Relaxed surfaces of ZnOAlN (I41md)

Miller indices refer to the conventional cell with roughly a = 4.2 Å, c = 8.4 Å. A slab's termination, or an adsorbate's site, needn't be the most stable one. Unless it was free, the lattice is the bulk crystal's, which may come from another functional.

A (001) slab (12 Al, 12 N, 12 O and 12 Zn atoms), relaxed in r2SCAN with the first 16 atoms held:
48
Lattice="5.7455 0 0 0 5.7455 0 0 0 25.6904" pbc="T T F"
Zn 4.309 1.436 11.415
Zn 1.436 4.309 11.415
N 0 0 11.555
N 2.873 2.873 11.555
Al 1.436 1.436 11.774
Al 4.309 4.309 11.774
O 2.873 0 12.053
O 0 2.873 12.053
Zn 0 0 13.637
Zn 2.873 2.873 13.637
N 1.436 1.436 13.777
N 4.309 4.309 13.777
Al 2.873 0 13.997
Al 0 2.873 13.997
O 4.309 1.436 14.276
O 1.436 4.309 14.276
Zn 1.437 1.436 6.798
Zn 4.31 4.309 6.799
N 2.873 0 6.965
N 0 2.873 6.964
Al 4.309 1.436 7.415
Al 1.437 4.309 7.416
O 0 0 7.544
O 2.873 2.873 7.544
Zn 2.872 0 9.18
Zn 0 2.872 9.18
N 4.309 1.436 9.305
N 1.436 4.309 9.306
Al -0.001 0 9.587
Al 2.873 2.873 9.588
O 1.436 1.436 9.775
O 4.309 4.309 9.774
N 0.063 2.856 15.925
Zn 4.203 4.241 15.888
Zn 1.51 1.487 15.962
N 2.814 5.735 16.004
Al 4.431 1.43 16.268
Al 1.309 4.399 16.311
O 5.603 5.672 16.295
O 3.029 2.772 16.624
Al 5.305 5.436 18.242
N 4.768 1.441 18.287
N 1.088 4.439 18.256
Al 3.415 2.688 18.459
Zn 0.516 2.626 18.647
O 3.987 4.359 18.786
Zn 2.453 5.651 18.831
O 2.154 1.749 19.225
